Relaxed surfaces of Ti4N (C2/m)

Miller indices refer to the conventional cell with roughly a = 10.8 Å, b = 3.0 Å, c = 5.1 Å, beta = 118.3°. A slab's termination, or an adsorbate's site, needn't be the most stable one. Unless it was free, the lattice is the bulk crystal's, which may come from another functional.

A (20-1) slab (2 N and 8 Ti atoms), relaxed in RPBE:
10
Lattice="3.0116 0 0 1.5058 5.4329 0 0 0 21.8625" pbc="T T F"
Ti 3.012 4.839 7.419
Ti 3.012 1.916 7.76
N 3.012 0.024 8.644
Ti 1.506 3.542 9.529
Ti 1.506 0.666 9.929
Ti 3.012 2.325 11.934
Ti 1.506 4.882 12.334
N 1.506 2.967 13.219
Ti 1.506 1.075 14.102
Ti 3.012 3.585 14.444

A (20-1) slab with H added as an adsorbate (1 H, 4 N and 16 Ti atoms), relaxed in RPBE with the first 10 atoms held:
21
Lattice="1.5058 5.4329 0 -6.0233 0 0 0 0 21.8625" pbc="T T F"
Ti -3.012 4.839 6.169
Ti 0 4.839 6.169
Ti -3.012 1.916 6.51
Ti 0 1.916 6.51
N -3.012 0.024 7.394
N 0 0.024 7.394
Ti -4.517 3.542 8.279
Ti -1.506 3.542 8.279
Ti -4.517 0.666 8.679
Ti -1.506 0.666 8.679
Ti -3.021 2.327 10.666
Ti 0.01 2.327 10.674
Ti -4.52 4.886 11.079
Ti -1.499 4.904 11.079
N -1.508 2.987 11.896
N -4.514 2.987 11.991
Ti -4.515 1.069 12.812
Ti -1.504 1.136 12.879
Ti -2.971 3.571 13.197
Ti -0.037 3.592 13.192
H -1.492 2.696 14.286

A (20-1) slab with H added as an adsorbate (1 H, 4 N and 16 Ti atoms), relaxed in RPBE with the first 10 atoms held:
21
Lattice="1.5058 5.4329 0 -6.0233 0 0 0 0 21.8625" pbc="T T F"
Ti -3.012 4.839 6.169
Ti 0 4.839 6.169
Ti -3.012 1.916 6.51
Ti 0 1.916 6.51
N -3.012 0.024 7.394
N 0 0.024 7.394
Ti -4.517 3.542 8.279
Ti -1.506 3.542 8.279
Ti -4.517 0.666 8.679
Ti -1.506 0.666 8.679
Ti -3.012 2.331 10.686
Ti 0.001 2.315 10.694
Ti -4.502 4.884 11.075
Ti -1.521 4.9 11.084
N -4.519 2.985 11.978
N -1.503 2.979 11.977
Ti -4.483 1.11 12.881
Ti -1.54 1.089 12.872
Ti -3.01 3.626 13.188
Ti -0.002 3.622 13.179
H -3.001 1.859 14.021
